Relaxed point defects in Zr2TiO6 (P42/mnm)

Each is one defect in a periodic cell, named by the atoms that it adds and removes. Nearby atoms may have rearranged, and its site needn't be the most stable one. Unless it was free, the lattice is the bulk crystal's, which may come from another functional.

One O vacancy (O47Ti8Zr16, charge +2), loosely relaxed in r2SCAN:
71
Lattice="-9.5517 0 0 0 -9.5517 0 -4.7758 -4.7758 9.4728" pbc="T T T"
O -3.381 -8.166 0
O -6.224 -6.228 0.006
O -1.452 -6.163 -0.001
Ti -4.776 -4.78 0.003
O -8.16 -3.385 0
O -6.158 -1.458 -0.001
O -1.457 -1.463 0.005
O -0.831 -8.6 1.425
O -8.597 -0.835 1.426
O -5.777 -8.657 1.472
O -8.653 -5.781 1.471
O -3.906 -5.711 1.507
O -5.706 -3.91 1.506
O -0.909 -3.879 1.491
O -3.874 -0.915 1.493
Zr -2.404 -7.174 1.583
Zr -7.171 -2.405 1.581
Zr -2.435 -2.436 1.601
Zr -6.993 -6.996 1.748
Zr -9.501 -9.504 3.134
O -6.254 -11.053 3.24
O -11.018 -11.022 3.193
Zr -4.799 -9.558 3.15
O -3.313 -8.08 3.237
O -8.025 -8.028 3.235
O -11.049 -6.259 3.239
Zr -9.554 -4.803 3.154
Zr -4.736 -4.738 3.184
O -8.074 -3.318 3.237
O -3.282 -3.288 3.249
O -6.202 -6.204 3.329
O -8.557 -10.508 4.707
O -3.794 -10.541 4.719
O -10.505 -8.56 4.71
Ti -2.396 -7.176 4.736
O -10.536 -3.798 4.72
Ti -7.172 -2.401 4.735
Ti -2.368 -2.37 4.674
O -5.762 -8.575 4.753
Ti -7.138 -7.149 4.792
O -8.573 -5.764 4.753
O -3.782 -5.731 4.764
O -5.727 -3.785 4.767
O -10.979 -10.982 6.145
O -6.275 -11.034 6.236
O -8.055 -8.058 6.222
O -3.3 -8.094 6.231
O -11.033 -6.277 6.235
O -8.09 -3.303 6.232
O -3.243 -3.249 6.238
Zr -4.778 -9.578 6.319
Zr -9.503 -9.51 6.286
O -6.241 -6.246 6.274
Zr -9.572 -4.785 6.315
Zr -4.719 -4.728 6.343
Zr -11.77 -11.772 7.74
Zr -7.18 -11.952 7.89
Zr -11.946 -7.186 7.891
Zr -7.201 -7.206 7.872
O -10.552 -13.432 8.001
O -5.612 -13.379 8.045
O -13.427 -10.557 7.997
O -8.69 -10.492 7.966
O -10.486 -8.695 7.966
O -5.682 -8.652 7.979
O -8.648 -5.687 7.979
O -13.374 -5.616 8.046
Ti -4.801 -9.574 9.472
O -8.17 -8.175 9.465
Ti -4.963 -4.967 9.471
Ti -9.573 -4.798 9.467

One Zr vacancy (O48Ti8Zr15, charge -4), loosely relaxed in r2SCAN:
71
Lattice="-9.5517 0 0 0 -9.5517 0 -4.7758 -4.7758 9.4728" pbc="T T T"
O -6.191 -6.195 0.021
O -3.357 -3.361 0.017
Ti -9.551 -9.554 0.126
O -0.964 -8.585 1.315
O -8.583 -0.967 1.316
O -5.705 -8.671 1.499
O -8.667 -5.708 1.498
O -3.857 -5.694 1.463
O -5.69 -3.861 1.463
O -0.878 -3.844 1.498
O -3.842 -0.883 1.497
Zr -7.234 -7.238 1.601
Zr -2.352 -7.206 1.602
Zr -7.201 -2.355 1.601
Zr -2.315 -2.32 1.601
Zr -4.774 -4.777 3.132
O -6.222 -11.046 3.237
Zr -4.773 -9.554 3.155
O -3.327 -8.061 3.235
O -6.25 -6.252 3.212
O -11.043 -6.224 3.236
Zr -9.55 -4.781 3.157
O -8.057 -3.33 3.237
O -3.3 -3.302 3.209
O -11.071 -11.071 3.282
O -8.03 -8.032 3.284
Ti -11.887 -11.889 4.657
Ti -7.183 -11.919 4.742
O -3.804 -10.512 4.741
O -5.745 -8.593 4.74
Ti -11.918 -7.179 4.741
Ti -7.209 -7.215 4.659
O -8.592 -5.746 4.742
O -3.823 -5.729 4.719
O -10.508 -3.806 4.739
O -5.726 -3.824 4.719
O -8.442 -10.659 4.908
O -10.658 -8.444 4.907
O -11.028 -11.03 6.223
Zr -9.549 -9.551 6.15
O -8.071 -8.076 6.222
O -6.179 -11.07 6.268
Zr -4.773 -9.551 6.326
O -3.366 -8.034 6.265
O -6.254 -6.257 6.265
O -11.07 -6.183 6.267
Zr -9.551 -4.776 6.324
Zr -4.773 -4.776 6.341
O -8.032 -3.37 6.266
O -3.293 -3.297 6.262
O -5.701 -13.401 7.949
Zr -7.147 -11.956 7.891
Zr -11.937 -11.94 7.872
O -8.645 -10.458 7.942
O -10.452 -8.648 7.939
Zr -11.954 -7.152 7.892
Zr -7.164 -7.167 7.872
O -10.444 -13.406 7.983
O -13.403 -10.446 7.982
O -5.696 -8.658 7.983
O -13.398 -5.704 7.95
O -8.657 -5.7 7.981
O -12.9 -12.904 9.433
Ti -9.549 -9.558 9.425
O -6.198 -6.202 9.435
O -8.184 -12.91 9.463
O -6.19 -10.918 9.466
Ti -4.777 -9.557 9.471
O -12.906 -8.187 9.463
O -10.915 -6.195 9.467
Ti -9.551 -4.78 9.469

One Ti vacancy (O48Ti7Zr16, charge -4), relaxed in r2SCAN:
71
Lattice="-9.5517 0 0 0 -9.5517 0 -4.7758 -4.7758 9.4728" pbc="T T T"
Ti -4.775 -9.549 -0.001
O -3.39 -8.14 0
O -6.164 -6.163 0.005
Ti -4.774 -4.774 0
Ti 0 -4.774 -0.001
O -8.143 -3.387 0
O -1.522 -1.523 0.005
O -5.673 -8.644 1.501
O -8.645 -5.671 1.501
O -3.875 -5.672 1.507
O -5.671 -3.873 1.508
O -0.909 -3.88 1.501
O -3.881 -0.907 1.5
Zr -7.196 -7.195 1.551
Zr -2.367 -7.182 1.589
Zr -7.184 -2.365 1.588
Zr -2.364 -2.362 1.551
O -1.003 -8.545 1.711
O -8.538 -0.994 1.714
Zr -9.554 -9.55 3.045
Zr -4.777 -9.551 3.155
Zr -9.552 -4.775 3.155
Zr -4.778 -4.775 3.182
O -11.042 -11.043 3.252
O -6.206 -11.049 3.258
O -8.063 -8.059 3.254
O -3.342 -8.054 3.254
O -6.251 -6.251 3.265
O -11.048 -6.207 3.257
O -8.056 -3.34 3.254
O -3.301 -3.301 3.267
Ti -7.165 -11.937 4.736
O -3.801 -10.524 4.735
O -5.749 -8.578 4.736
Ti -7.163 -7.162 4.736
Ti -2.39 -7.161 4.736
O -3.779 -5.772 4.718
O -8.578 -5.747 4.735
O -10.526 -3.802 4.736
O -5.773 -3.78 4.718
Ti -2.387 -2.386 4.735
O -8.553 -10.545 4.754
O -10.545 -8.553 4.753
O -11.025 -11.024 6.204
O -6.27 -10.986 6.218
O -8.075 -8.074 6.206
O -3.277 -8.12 6.213
O -10.986 -6.27 6.218
O -6.265 -6.264 6.216
O -8.121 -3.276 6.214
O -3.285 -3.282 6.221
Zr -4.774 -9.55 6.316
Zr -9.55 -9.546 6.289
Zr -9.55 -4.774 6.317
Zr -4.774 -4.769 6.427
O -5.791 -13.332 7.76
O -13.332 -5.788 7.757
Zr -11.961 -11.96 7.92
Zr -7.144 -11.958 7.883
Zr -11.959 -7.142 7.883
Zr -7.129 -7.128 7.92
O -10.446 -13.417 7.971
O -8.655 -10.451 7.964
O -13.418 -10.444 7.971
O -10.453 -8.653 7.964
O -5.682 -8.654 7.97
O -8.654 -5.681 7.971
O -12.804 -12.801 9.466
O -6.184 -10.938 9.472
O -8.162 -8.161 9.467
O -10.939 -6.183 9.471

One interstitial O atom (O49Ti8Zr16, charge -2), loosely relaxed in r2SCAN:
73
Lattice="-9.5517 0 0 0 -9.5517 0 -4.7758 -4.7758 9.4728" pbc="T T T"
Ti -4.789 -9.53 0.008
O -3.339 -8.142 0.022
O -1.393 -6.193 0.016
Ti -9.548 -4.732 0.006
Ti -9.567 -9.502 0.082
O -6.21 -6.193 0.076
Ti -4.685 -4.791 0.081
O -3.35 -3.345 0.052
O -5.747 -8.618 1.44
O -0.924 -3.78 1.433
O -3.799 -5.726 1.453
O -8.608 -5.522 1.533
O -5.644 -3.88 1.534
O -8.6 -0.931 1.462
O -4.008 -0.936 1.53
O -1.566 -9.531 1.603
O -9.543 -7.967 1.586
Zr -2.107 -7.414 1.586
Zr -7.46 -7.248 1.552
Zr -7.105 -2.413 1.579
Zr -2.27 -2.057 1.571
Zr -9.523 -9.557 3.109
Zr -4.907 -9.404 3.147
Zr -4.683 -4.849 3.134
Zr -9.685 -4.612 3.14
O -3.326 -8.009 3.225
O -6.216 -6.31 3.199
O -11.07 -6.201 3.226
O -3.217 -3.311 3.194
O -8.099 -3.24 3.248
O -6.291 -10.979 3.251
O -7.842 -8.249 3.37
O -10.815 -1.697 3.368
O -3.784 -10.525 4.603
O -10.525 -8.56 4.618
O -8.559 -5.741 4.599
Ti -7.184 -11.9 4.737
Ti -7.093 -7.101 4.701
Ti -2.417 -7.118 4.721
O -5.716 -3.812 4.657
Ti -2.428 -2.444 4.709
O -8.547 -10.531 4.807
O -3.783 -5.741 4.826
O -5.662 -8.548 4.875
O -10.538 -3.874 4.882
O -6.183 -11.09 6.245
O -11.065 -10.953 6.183
O -3.219 -8.119 6.215
O -8.128 -8.014 6.19
O -10.959 -6.313 6.219
O -6.299 -6.189 6.249
O -7.99 -3.349 6.238
O -3.337 -3.226 6.245
Zr -4.634 -9.672 6.313
Zr -9.636 -9.443 6.309
Zr -9.408 -4.9 6.317
Zr -4.846 -4.676 6.38
O -10.336 -13.404 7.914
Zr -11.763 -11.888 7.902
Zr -7.202 -11.879 7.916
O -8.663 -10.437 7.936
O -5.674 -8.735 7.91
Zr -7.163 -7.29 7.889
Zr -11.964 -7.118 7.885
O -13.424 -5.658 7.947
O -13.352 -10.457 8.035
O -10.465 -8.623 7.999
O -8.619 -5.732 8.039
O -5.705 -13.377 8.076
O -12.762 -13.021 9.259
O -6.06 -6.309 9.274
O -12.912 -8.106 9.462
O -10.978 -6.174 9.457

One interstitial O atom (O49Ti8Zr16, charge -3, atomic moments summing to 0.9 μB), loosely relaxed in r2SCAN:
73
Lattice="-9.5517 0 0 0 -9.5517 0 -4.7758 -4.7758 9.4728" pbc="T T T"
Ti -4.79 -9.529 0
O -3.338 -8.155 0.014
O -1.375 -6.191 0.014
Ti 0 -4.739 -0.001
Ti -0.048 -9.473 0.094
O -6.205 -6.187 0.073
Ti -4.701 -4.799 0.069
O -3.347 -3.339 0.055
O -5.751 -8.611 1.436
O -3.797 -5.729 1.45
O -0.923 -3.777 1.435
O -8.601 -5.503 1.532
O -5.637 -3.885 1.531
O -8.57 -0.954 1.535
O -4.027 -0.936 1.528
Zr -2.087 -7.446 1.591
Zr -7.476 -7.249 1.577
Zr -7.124 -2.406 1.588
Zr -2.277 -2.05 1.589
O -1.609 -9.531 1.687
O -9.549 -7.929 1.67
Zr -9.515 -9.566 3.103
Zr -4.917 -9.391 3.145
Zr -4.681 -4.85 3.136
Zr -9.694 -4.608 3.145
O -3.334 -8.011 3.227
O -6.219 -6.305 3.199
O -11.069 -6.196 3.227
O -3.223 -3.305 3.198
O -6.275 -10.984 3.261
O -8.095 -3.255 3.259
O -7.815 -8.265 3.384
O -10.802 -1.726 3.383
O -3.776 -10.521 4.598
O -10.525 -8.558 4.636
O -8.558 -5.75 4.6
O -5.724 -3.806 4.649
Ti -7.168 -11.91 4.734
Ti -7.092 -7.099 4.707
Ti -2.397 -7.128 4.715
Ti -2.429 -2.438 4.717
O -8.541 -10.536 4.814
O -3.768 -5.755 4.794
O -5.652 -8.537 4.877
O -10.549 -3.882 4.883
O -6.191 -11.064 6.231
O -11.06 -10.955 6.185
O -3.217 -8.127 6.208
O -8.122 -8.018 6.191
O -10.95 -6.314 6.21
O -6.299 -6.2 6.246
O -8.017 -3.336 6.228
O -3.327 -3.225 6.245
Zr -4.633 -9.666 6.299
Zr -9.618 -9.454 6.302
Zr -9.409 -4.894 6.301
Zr -4.823 -4.698 6.372
O -10.35 -13.411 7.911
Zr -11.769 -11.887 7.905
Zr -7.182 -11.894 7.9
O -8.656 -10.438 7.939
O -5.671 -8.729 7.91
Zr -7.173 -7.289 7.895
Zr -11.965 -7.114 7.873
O -13.4 -5.688 7.872
O -5.735 -13.349 7.951
O -13.35 -10.449 8.027
O -10.457 -8.632 7.993
O -8.629 -5.731 8.029
O -12.777 -12.981 9.274
O -6.097 -6.301 9.287
O -12.91 -8.102 9.456
O -10.978 -6.174 9.455

One interstitial Zr atom (O48Ti8Zr17, charge +4), loosely relaxed in r2SCAN:
73
Lattice="-9.5517 0 0 0 -9.5517 0 -4.7758 -4.7758 9.4728" pbc="T T T"
O -1.474 -6.112 0.197
O -3.314 -3.411 0.193
O -7.779 -8.035 0.361
O -6.554 -1.487 0.362
O -1.052 -8.611 1.389
O -3.741 -0.915 1.386
Zr -6.6 -6.554 1.458
O -4.267 -5.86 1.53
O -8.379 -5.459 1.463
O -5.963 -4.076 1.462
O -10.074 -3.667 1.54
Zr -7.735 -2.968 1.461
O -5.406 -8.508 1.582
Zr -2.625 -7.109 1.613
Zr -2.164 -2.422 1.616
O -8.93 -1.015 1.584
Zr -7.17 -9.532 1.706
O -6.338 -10.9 3.104
O -8.008 -8.185 3.109
Zr -4.396 -9.817 3.218
Zr -9.956 -9.264 3.225
O -11.053 -6.296 3.17
Zr -9.463 -5.024 3.217
Zr -4.877 -4.503 3.222
O -3.289 -3.236 3.168
O -1.691 -10.854 3.304
O -3.105 -8.222 3.304
O -6.295 -6.106 3.415
O -8.041 -3.423 3.416
O -8.731 -10.487 4.576
O -5.612 -8.591 4.577
O -3.851 -5.708 4.626
O -10.493 -3.817 4.623
Ti -7.308 -11.761 4.692
Ti -7.037 -7.321 4.683
Ti -2.472 -7.029 4.818
Ti -11.874 -2.501 4.822
O -8.608 -5.826 4.863
O -5.732 -3.708 4.865
O -3.782 -10.597 4.955
O -10.562 -8.48 4.959
O -6.341 -10.835 6.1
O -7.998 -8.248 6.098
O -11.105 -6.087 6.189
O -3.239 -3.437 6.188
O -8.124 -12.645 6.287
O -10.987 -11.192 6.293
Zr -9.576 -9.663 6.323
Zr -4.769 -9.413 6.32
O -3.352 -7.887 6.295
O -6.22 -6.433 6.29
Zr -4.834 -4.878 6.309
Zr -9.51 -4.651 6.302
Zr -6.981 -11.713 7.806
Zr -7.358 -7.365 7.805
O -5.673 -13.332 7.95
Zr -12.051 -12.12 7.923
O -10.253 -8.389 7.949
Zr -11.839 -6.957 7.924
O -8.668 -5.747 7.946
O -4.085 -10.682 7.951
O -8.516 -10.302 8.025
O -5.819 -8.778 8.026
O -10.513 -13.579 8.079
O -13.38 -5.499 8.084
O -10.917 -10.805 9.064
O -12.975 -8.27 9.07
O -8.075 -12.855 9.3
O -6.264 -6.226 9.305
Ti -9.238 -14.227 9.4
Ti -4.82 -9.673 9.386
Ti -9.513 -9.405 9.384
Ti -5.104 -4.853 9.402

O in place of one Zr atom (O49Ti8Zr15, charge -2), loosely relaxed in r2SCAN:
72
Lattice="-9.5517 0 0 0 -9.5517 0 -4.7758 -4.7758 9.4728" pbc="T T T"
O -6.232 -6.23 0.044
O -3.371 -3.399 0.034
Ti -9.561 -9.592 0.095
O -1.035 -8.607 1.185
O -8.602 -0.931 1.351
O -5.756 -8.701 1.513
Zr -7.234 -7.219 1.523
O -8.683 -5.723 1.496
O -3.902 -5.729 1.466
O -5.713 -3.883 1.457
O -0.875 -3.838 1.496
O -3.849 -0.893 1.488
Zr -2.354 -7.199 1.592
Zr -7.223 -2.312 1.586
Zr -2.313 -2.316 1.625
Zr -4.773 -9.555 3.148
Zr -4.839 -4.764 3.089
O -6.219 -11.061 3.243
O -6.294 -6.358 3.221
O -11.071 -6.194 3.221
Zr -9.537 -4.77 3.154
O -3.314 -3.352 3.206
O -8.051 -3.327 3.226
O -11.084 -11.073 3.288
O -3.269 -8.092 3.252
O -8.273 -7.992 3.378
O -9.595 -8.647 3.506
Ti -2.35 -2.363 4.644
O -3.825 -10.553 4.715
O -5.747 -8.583 4.74
O -10.286 -8.283 4.726
Ti -2.474 -7.04 4.722
O -3.829 -5.777 4.709
O -5.749 -3.879 4.706
Ti -7.164 -2.395 4.727
Ti -7.12 -7.115 4.821
O -8.563 -5.729 4.752
O -10.517 -3.809 4.75
O -8.427 -10.696 4.957
O -11.057 -10.99 6.2
Zr -9.493 -9.634 6.223
O -8.034 -8.1 6.232
O -3.198 -8.147 6.161
O -11.057 -6.234 6.227
O -6.148 -11.109 6.267
Zr -4.755 -9.596 6.315
O -6.273 -6.261 6.258
Zr -9.538 -4.776 6.331
O -8.018 -3.393 6.273
O -3.296 -3.313 6.251
Zr -4.773 -4.715 6.362
O -5.705 -13.43 7.93
Zr -7.145 -11.974 7.888
Zr -11.933 -11.94 7.854
O -8.646 -10.475 7.945
O -10.437 -8.683 7.942
Zr -11.944 -7.186 7.892
Zr -7.196 -7.213 7.929
O -13.427 -5.768 7.89
O -10.458 -13.411 7.972
O -13.397 -10.452 7.984
O -5.667 -8.645 7.952
O -8.664 -5.721 7.991
O -12.913 -12.925 9.411
Ti -9.545 -9.544 9.447
O -10.936 -6.216 9.44
O -6.198 -6.245 9.433
O -8.224 -12.904 9.455
O -6.209 -10.904 9.456
Ti -4.789 -9.55 9.468
O -12.905 -8.182 9.466
Ti -9.548 -4.774 9.47

O in place of one Zr atom (O49Ti8Zr15, charge -4), loosely relaxed in r2SCAN:
72
Lattice="-9.5517 0 0 0 -9.5517 0 -4.7758 -4.7758 9.4728" pbc="T T T"
O -3.468 -8.052 0.003
O -6.198 -6.198 0.034
O -1.472 -6.098 0.015
Ti -9.521 -4.781 0.013
O -3.362 -3.36 0.022
Ti -4.761 -0.025 0.012
Ti -9.522 -9.585 0.108
O -1.258 -8.506 1.07
O -8.38 -1.149 1.066
O -5.712 -8.691 1.511
O -8.693 -5.755 1.529
O -3.916 -5.639 1.486
O -5.677 -3.871 1.457
O -0.863 -3.846 1.517
O -3.802 -0.859 1.525
Zr -7.244 -7.263 1.624
Zr -2.309 -2.329 1.62
Zr -2.517 -7.014 1.667
Zr -7.124 -2.408 1.668
O -9.856 -9.184 1.926
Zr -4.771 -9.546 3.174
O -6.264 -6.235 3.217
Zr -9.54 -4.774 3.175
Zr -4.827 -4.735 3.172
O -3.318 -3.299 3.222
O -11.051 -11.134 3.313
O -6.197 -11.049 3.281
O -7.952 -8.07 3.331
O -3.34 -8.036 3.262
O -11.047 -6.215 3.26
O -8.043 -3.347 3.272
Ti -11.895 -11.91 4.681
Ti -7.19 -7.206 4.693
O -3.828 -5.72 4.708
Ti -7.204 -11.896 4.8
O -3.791 -10.51 4.756
O -5.714 -8.583 4.773
Ti -11.914 -7.186 4.799
O -8.587 -5.756 4.762
O -10.513 -3.827 4.766
O -5.746 -3.808 4.753
O -8.464 -10.638 4.867
O -10.654 -8.444 4.898
Zr -9.548 -9.551 6.132
O -11.026 -11.03 6.241
O -8.07 -8.075 6.244
O -6.209 -11.046 6.286
Zr -4.761 -9.56 6.345
O -3.346 -8.036 6.301
O -6.234 -6.265 6.282
O -11.065 -6.197 6.303
Zr -9.542 -4.781 6.348
Zr -4.773 -4.77 6.333
O -8.058 -3.335 6.285
O -3.287 -3.307 6.276
O -5.703 -13.408 7.933
Zr -11.924 -11.946 7.887
O -8.659 -10.44 7.935
O -10.461 -8.648 7.928
Zr -7.147 -7.175 7.89
O -13.403 -5.695 7.942
O -10.467 -13.439 8
Zr -7.139 -11.961 7.951
O -13.437 -10.504 7.99
O -5.664 -8.645 8
Zr -11.972 -7.127 7.957
O -8.587 -5.654 7.99
O -12.922 -12.902 9.441
Ti -9.585 -9.529 9.364
O -12.85 -8.303 9.457
O -10.787 -6.254 9.452
O -6.177 -6.224 9.457

O in place of one Zr atom (O49Ti8Zr15, charge -6), loosely relaxed in r2SCAN:
72
Lattice="-9.5517 0 0 0 -9.5517 0 -4.7758 -4.7758 9.4728" pbc="T T T"
O -3.36 -3.355 0.006
Ti -9.545 -9.541 0.093
O -0.963 -8.611 1.32
O -8.617 -0.96 1.319
O -5.68 -8.647 1.467
Zr -7.175 -7.169 1.542
Zr -2.336 -7.219 1.468
O -8.652 -5.675 1.468
O -3.845 -5.712 1.486
O -0.896 -3.862 1.467
O -5.716 -3.84 1.489
Zr -7.223 -2.332 1.469
Zr -2.344 -2.339 1.544
O -3.868 -0.892 1.468
Zr -4.779 -9.547 3.122
Zr -9.555 -4.771 3.122
Zr -4.77 -4.77 3.059
O -11.128 -11.124 3.198
O -6.249 -11.038 3.208
O -3.312 -8.056 3.21
O -7.968 -7.968 3.176
O -11.044 -6.244 3.205
O -6.228 -6.225 3.204
O -8.061 -3.307 3.213
O -3.317 -3.317 3.193
O -9.531 -9.552 4.163
Ti -2.332 -11.881 4.624
Ti -7.233 -7.23 4.618
O -3.749 -10.443 4.683
O -5.81 -8.659 4.687
Ti -2.511 -7.036 4.659
O -8.662 -5.807 4.681
O -3.847 -5.698 4.687
O -5.701 -3.842 4.683
O -10.445 -3.746 4.688
Ti -7.038 -2.509 4.659
O -8.08 -11.035 5.699
O -11.032 -8.086 5.681
Zr -9.552 -9.554 5.94
O -11.059 -11.053 6.182
O -8.054 -8.048 6.177
O -6.255 -6.252 6.241
O -3.303 -3.3 6.234
O -5.821 -11.281 6.285
Zr -4.774 -9.55 6.289
O -3.736 -7.815 6.286
O -11.279 -5.824 6.282
Zr -9.548 -4.777 6.29
O -7.814 -3.738 6.286
Zr -4.785 -4.777 6.416
Zr -7.222 -11.881 7.655
Zr -11.885 -7.217 7.654
Zr -11.934 -11.933 7.821
Zr -7.18 -7.178 7.821
O -5.692 -13.4 7.975
O -10.362 -13.313 7.953
O -13.317 -10.36 7.955
O -5.794 -8.747 7.954
O -8.75 -5.791 7.957
O -13.404 -5.687 7.972
O -8.622 -10.464 8.089
O -10.469 -8.616 8.084
O -8.146 -12.954 9.399
O -12.888 -12.884 9.418
O -6.147 -10.961 9.41
Ti -9.547 -9.54 9.384
Ti -4.778 -9.549 9.421
O -12.957 -8.14 9.398
O -6.215 -6.211 9.397
O -10.967 -6.144 9.411
Ti -9.553 -4.773 9.422
O -10.965 -10.96 9.456

O in place of one Zr atom (O49Ti8Zr15, charge -1, atomic moments summing to 0.9 μB), loosely relaxed in r2SCAN:
72
Lattice="-9.5517 0 0 0 -9.5517 0 -4.7758 -4.7758 9.4728" pbc="T T T"
Ti -9.544 -9.559 0.127
O -3.359 -3.384 0.065
O -1.021 -8.595 1.261
O -8.642 -0.932 1.392
O -5.747 -8.691 1.51
Zr -7.128 -7.125 1.469
O -8.682 -5.731 1.508
O -3.935 -5.72 1.478
O -5.733 -3.887 1.464
O -0.869 -3.833 1.492
O -3.855 -0.891 1.489
Zr -2.391 -7.195 1.588
Zr -7.257 -2.315 1.592
Zr -2.273 -2.271 1.645
Zr -4.839 -4.717 3.109
O -6.235 -11.068 3.237
Zr -4.789 -9.565 3.151
O -6.321 -6.349 3.237
O -11.072 -6.22 3.229
Zr -9.56 -4.76 3.152
O -8.063 -3.33 3.238
O -3.298 -3.328 3.204
O -11.056 -11.047 3.31
O -8.299 -8.124 3.348
O -3.291 -8.091 3.261
O -9.51 -8.741 3.425
O -10.194 -8.418 4.562
O -3.83 -10.555 4.714
O -5.789 -8.585 4.735
Ti -2.529 -7.02 4.706
O -8.563 -5.775 4.721
O -3.851 -5.775 4.721
O -5.756 -3.869 4.719
Ti -7.185 -2.385 4.732
Ti -2.346 -2.349 4.651
O -10.522 -3.812 4.76
O -8.449 -10.661 4.928
Ti -7.094 -7.083 4.875
O -11.055 -10.977 6.208
O -3.204 -8.157 6.15
O -8.051 -8.079 6.237
O -11.017 -6.301 6.178
O -3.301 -3.31 6.227
O -6.164 -11.111 6.261
Zr -9.469 -9.66 6.296
Zr -4.763 -9.598 6.309
O -6.262 -6.252 6.28
Zr -9.539 -4.799 6.317
O -8.027 -3.397 6.266
Zr -4.783 -4.693 6.381
Zr -11.951 -11.966 7.824
Zr -7.147 -11.979 7.888
Zr -11.946 -7.185 7.871
O -13.4 -5.732 7.904
O -10.475 -13.442 7.95
O -5.689 -13.411 7.962
O -13.418 -10.471 7.977
O -8.625 -10.462 7.96
O -10.414 -8.654 7.956
O -5.672 -8.652 7.955
Zr -7.201 -7.224 7.953
O -8.668 -5.725 7.992
O -12.892 -12.908 9.445
O -8.224 -12.908 9.446
O -12.909 -8.183 9.447
O -6.193 -6.217 9.426
O -10.982 -10.984 9.45
O -6.223 -10.909 9.464
Ti -4.79 -9.56 9.464
Ti -9.53 -9.493 9.47
O -10.954 -6.214 9.451
Ti -9.562 -4.795 9.465

O in place of one Zr atom (O49Ti8Zr15, charge -3, atomic moments summing to 0.9 μB), loosely relaxed in r2SCAN:
72
Lattice="-9.5517 0 0 0 -9.5517 0 -4.7758 -4.7758 9.4728" pbc="T T T"
Ti -4.746 -9.546 0.019
O -1.39 -6.21 0.022
Ti -9.493 -4.767 0.02
O -8.125 -3.394 0.011
O -3.372 -3.384 0.011
O -1.394 -1.473 0.003
O -3.377 -8.132 0.056
O -6.206 -6.226 0.056
O -1.061 -8.812 1.336
O -8.536 -0.933 1.321
O -5.733 -8.671 1.485
O -3.872 -5.695 1.465
O -5.69 -3.873 1.472
O -0.907 -3.872 1.479
O -3.868 -0.884 1.537
Zr -2.408 -7.054 1.645
O -8.644 -5.682 1.554
Zr -7.136 -2.35 1.628
Zr -2.415 -2.383 1.611
Zr -7.405 -7.366 1.654
O -9.859 -7.881 1.928
Zr -4.818 -4.818 3.144
Zr -4.819 -9.473 3.188
O -3.312 -8.038 3.228
O -6.275 -6.306 3.194
Zr -9.598 -4.684 3.186
O -3.299 -3.358 3.237
O -8.066 -3.289 3.241
O -11.057 -11.13 3.264
O -6.228 -11.02 3.266
O -11.185 -6.055 3.311
O -7.898 -8.203 3.4
Ti -11.885 -11.89 4.662
O -3.799 -10.52 4.694
Ti -7.161 -7.186 4.701
O -8.606 -5.777 4.683
O -5.755 -3.829 4.679
Ti -7.183 -11.903 4.756
O -5.685 -8.572 4.843
O -10.622 -8.414 4.811
Ti -11.92 -7.154 4.767
O -3.899 -5.768 4.768
O -10.473 -3.774 4.834
O -8.469 -10.676 4.915
Zr -9.579 -9.536 6.086
O -11.078 -10.99 6.222
O -8.097 -8.074 6.25
O -6.154 -11.108 6.288
Zr -4.695 -9.619 6.337
O -3.298 -8.085 6.275
O -11.046 -6.197 6.289
O -6.302 -6.235 6.288
Zr -9.47 -4.833 6.336
Zr -4.848 -4.719 6.282
O -7.973 -3.409 6.273
O -3.328 -3.297 6.284
Zr -11.902 -11.981 7.87
Zr -7.141 -11.974 7.917
O -8.663 -10.505 7.945
O -10.458 -8.698 7.929
Zr -7.169 -7.251 7.89
Zr -11.869 -7.22 7.884
O -13.414 -5.785 7.89
O -5.698 -13.466 8.012
O -10.393 -13.408 7.979
O -13.369 -10.469 8.035
O -5.663 -8.694 7.993
O -8.616 -5.704 8.029
O -12.921 -12.982 9.385
Ti -9.626 -9.657 9.39
Ti -14.2 -5.039 9.391
O -10.911 -6.207 9.452

O in place of one Zr atom (O49Ti8Zr15, charge -5, atomic moments summing to 0.9 μB), loosely relaxed in r2SCAN:
72
Lattice="-9.5517 0 0 0 -9.5517 0 -4.7758 -4.7758 9.4728" pbc="T T T"
Ti -9.552 -9.539 0.13
O -0.977 -8.593 1.326
O -8.597 -0.975 1.309
O -3.858 -5.696 1.43
O -5.699 -3.854 1.443
O -5.701 -8.652 1.475
O -8.664 -5.686 1.478
O -0.894 -3.845 1.475
O -3.861 -0.884 1.478
Zr -7.189 -7.174 1.552
Zr -2.35 -7.2 1.559
Zr -7.207 -2.345 1.564
Zr -2.349 -2.335 1.554
Zr -4.785 -9.542 3.134
Zr -9.562 -4.766 3.134
Zr -4.759 -4.782 3.078
O -11.143 -11.114 3.217
O -6.211 -11.062 3.211
O -7.981 -7.951 3.202
O -3.365 -8.024 3.201
O -11.077 -6.191 3.202
O -6.222 -6.227 3.197
O -8.038 -3.348 3.21
O -3.315 -3.322 3.19
O -9.476 -9.609 4.114
Ti -7.221 -7.208 4.627
Ti -2.347 -2.336 4.631
O -3.788 -10.479 4.708
O -5.777 -8.619 4.719
Ti -2.464 -7.089 4.708
O -8.625 -5.764 4.707
O -3.852 -5.695 4.717
O -5.69 -3.855 4.7
O -10.483 -3.775 4.721
Ti -7.071 -2.483 4.707
O -10.84 -8.276 5.132
O -8.249 -10.874 5.222
Zr -9.551 -9.553 6.063
O -11.057 -11.039 6.197
O -8.064 -8.048 6.191
O -6.254 -6.244 6.248
O -3.307 -3.299 6.243
O -6.015 -11.177 6.294
Zr -4.774 -9.55 6.311
O -3.507 -7.939 6.289
O -11.157 -6.049 6.287
Zr -9.545 -4.776 6.311
O -7.917 -3.544 6.298
Zr -4.786 -4.769 6.368
Zr -11.947 -11.941 7.837
Zr -7.155 -11.942 7.822
Zr -7.167 -7.16 7.836
Zr -11.953 -7.143 7.839
O -10.47 -8.624 7.944
O -10.42 -13.367 7.967
O -5.691 -13.402 7.981
O -8.635 -10.46 7.952
O -13.372 -10.412 7.975
O -5.74 -8.687 7.969
O -13.411 -5.685 7.968
O -8.696 -5.736 7.977
O -12.897 -12.889 9.431
O -8.174 -12.924 9.438
O -10.961 -10.949 9.442
O -6.177 -10.935 9.446
Ti -9.555 -9.533 9.364
Ti -4.778 -9.547 9.448
O -12.931 -8.168 9.442
O -6.213 -6.204 9.416
Ti -9.553 -4.768 9.449
O -8.15 -8.138 9.454
O -10.94 -6.172 9.451
